Relaxed point defects in Te5Bi3Ag (P3m1)

Each is one defect in a periodic cell, named by the atoms that it adds and removes. Nearby atoms may have rearranged, and its site needn't be the most stable one. Unless it was free, the lattice is the bulk crystal's, which may come from another functional.

One Te vacancy (Ag7Bi21Te34), relaxed in r2SCAN+rVV10:
62
Lattice="-8.811 -7.6306 0 11.0138 -3.8153 0 -19.8248 -3.8153 17.2769" pbc="T T T"
Te -4.345 -7.667 0.023
Te 4.407 -7.56 0.023
Te -0.062 -0.034 0.023
Te 0.035 -7.581 0.088
Te -2.178 -3.871 0.088
Te 2.142 -3.809 0.088
Te 6.608 -3.815 0.077
Bi -6.612 -8.892 1.702
Bi 2.213 -8.904 1.702
Bi -4.412 -5.096 1.702
Bi -2.171 -8.914 1.785
Bi 4.4 -5.054 1.785
Bi -2.229 -1.293 1.785
Bi 0 -5.087 1.888
Te 0.133 -10.238 3.78
Te -4.416 -10.027 3.78
Te 2.291 -6.473 3.799
Te -2.346 -6.378 3.799
Te -4.527 -2.627 3.78
Te 0.055 -2.41 3.799
Ag -8.012 -7.161 4.199
Ag -5.212 -7.174 4.199
Ag -6.601 -4.742 4.199
Ag -2.203 -11.446 4.911
Ag -0.054 -7.634 4.927
Ag 2.232 -3.86 4.927
Ag -2.179 -3.767 4.927
Te -15.422 -8.853 6.931
Te -11.056 -8.929 6.931
Te -6.596 -8.866 6.906
Te -2.159 -8.925 6.931
Te -8.785 -5.116 6.906
Te -4.443 -5.095 6.906
Te 0 -5.087 6.904
Bi -13.219 -10.179 8.675
Bi -8.805 -10.153 8.66
Bi -4.408 -10.17 8.675
Bi -11.009 -6.358 8.675
Bi -6.608 -6.359 8.692
Bi -2.224 -6.364 8.66
Bi -8.796 -2.559 8.66
Te -11.017 -11.442 10.647
Te -17.617 -7.63 10.647
Te -11.016 -3.82 10.647
Te -15.434 -11.448 10.679
Te -13.217 -7.631 10.663
Te -8.802 -7.643 10.679
Te -4.399 -7.617 10.679
Bi -13.216 -12.717 12.742
Bi -19.825 -8.902 12.729
Bi -15.42 -8.9 12.736
Bi -11.015 -8.904 12.736
Bi -6.608 -8.903 12.742
Bi -13.215 -5.088 12.736
Bi -8.812 -5.087 12.742
Te -15.419 -13.989 14.442
Te -22.015 -10.172 14.436
Te -17.63 -10.165 14.436
Te -13.214 -10.17 14.436
Te -19.829 -6.37 14.436
Te -15.417 -6.364 14.436
Te -11.019 -6.358 14.436
